Relaxed structures: In0.375Ga0.625P/ZnSe0.8125Te0.1875 on GaAs(110)

Each layer is strained to the substrate's lattice, and an alloy is one quasirandom cell.

A superlattice of the two layers (Ga20In12P32Se26Te6Zn32), relaxed in r2SCAN:
128
Lattice="7.9917 0 0 0 11.302 0 0 0 32.1443" pbc="T T T"
P 1.997 4.178 0.859
P 5.894 9.806 1.008
P 5.993 4.084 1.114
In 4.008 5.616 1.108
In 7.975 5.623 1.066
P 2.103 9.844 1.078
Ga 4.017 11.202 1.105
In 7.977 11.219 1.079
In 2.03 2.789 2.945
P 4.089 1.308 3.013
P 7.989 7.3 2.953
Ga 5.966 8.562 3.013
P 7.894 1.424 3.108
Ga 5.954 2.785 3.078
P 4.009 7.191 3.093
Ga 2.034 8.563 3.062
P 2.104 4.382 4.904
In 7.95 5.724 4.938
P 5.881 4.209 4.993
Ga 4.029 5.728 4.961
P 5.994 9.911 4.966
P 1.997 9.966 4.991
Ga 4.029 11.261 4.971
Ga 7.954 11.279 4.969
P 7.895 1.414 6.832
P 4.012 7.174 6.835
P 4.086 1.304 6.928
In 2.03 2.794 6.858
Ga 5.954 2.779 6.906
P 7.986 7.282 6.925
Ga 2.034 8.548 6.908
Ga 5.968 8.537 6.899
P 5.989 4.079 8.898
P 1.992 4.255 8.894
In 4.033 5.707 8.912
In 7.945 5.711 8.906
P 5.895 9.811 8.896
P 2.111 9.859 8.899
Ga 4.036 11.253 8.892
In 7.97 11.266 8.912
P 4.088 1.288 10.86
In 2.035 2.783 10.919
Ga 5.956 2.766 10.881
P 7.987 7.289 10.88
Ga 5.968 8.541 10.896
Ga 2.038 8.551 10.891
P 7.898 1.404 10.997
P 4.015 7.174 10.986
P 5.891 4.211 12.784
P 5.995 9.904 12.837
P 1.997 9.957 12.819
Ga 4.03 11.264 12.836
P 2.104 4.388 12.862
Ga 4.035 5.731 12.872
In 7.952 5.72 12.862
Ga 7.955 11.277 12.876
Ga 5.973 2.732 14.635
Ga 2.009 8.453 14.663
Ga 5.988 8.454 14.707
P 4.093 1.325 14.767
P 7.89 1.363 14.783
In 2.012 2.742 14.755
P 4.008 7.126 14.786
P 7.987 7.202 14.9
Se 5.992 4.213 16.645
Zn 4.016 0.018 16.691
Zn 7.968 0.02 16.687
Zn 4.011 5.726 16.654
Zn 7.974 5.725 16.702
Se 2.003 9.88 16.701
Se 5.986 9.837 16.772
Se 1.998 4.309 16.875
Zn 5.993 2.771 18.635
Se 0.021 1.408 18.733
Se 3.973 1.411 18.733
Zn 1.999 8.409 18.665
Zn 5.99 8.37 18.734
Zn 1.996 2.854 18.839
Se 0.012 6.998 18.797
Se 3.983 6.991 18.763
Zn 3.994 0.171 20.844
Zn 7.99 0.168 20.839
Te 5.993 4.186 20.816
Te 1.998 9.858 20.821
Te 5.991 9.865 20.846
Se 1.998 4.203 20.889
Zn 0.082 5.706 20.874
Zn 3.913 5.707 20.857
Se 0.018 1.403 22.944
Zn 1.998 2.833 22.929
Se 0.009 7.009 22.949
Se 3.984 7.007 22.937
Se 3.975 1.401 22.956
Zn 5.992 2.762 22.988
Zn 1.998 8.417 22.984
Zn 5.99 8.401 22.986
Se 1.999 4.208 24.937
Se 5.992 4.207 24.943
Zn 0.004 5.592 24.938
Zn 3.99 5.595 24.932
Se 1.998 9.852 24.945
Se 5.993 9.859 24.944
Zn 0.014 11.26 24.932
Zn 3.982 11.263 24.95
Se 0.019 1.415 26.908
Se 3.976 1.404 26.948
Zn 5.989 2.769 26.902
Se 0.01 6.999 26.935
Se 3.985 7.004 26.927
Zn 1.997 8.41 26.901
Zn 5.994 8.393 26.898
Zn 2.002 2.842 26.952
Zn 0.002 0.151 28.988
Se 2.002 4.193 29.003
Zn 0.082 5.699 29.013
Zn 3.912 5.698 28.996
Te 5.994 9.858 29.035
Zn 3.996 0.153 29.052
Te 5.988 4.176 29.093
Te 2 9.851 29.064
Se 0.014 7.105 31.035
Se 3.982 7.057 31.042
Se 0.017 1.45 31.057
Zn 2.021 2.883 31.102
Se 3.984 1.363 31.199
Zn 5.968 8.484 31.247
Zn 5.975 2.81 31.325
Zn 2.024 8.52 31.317
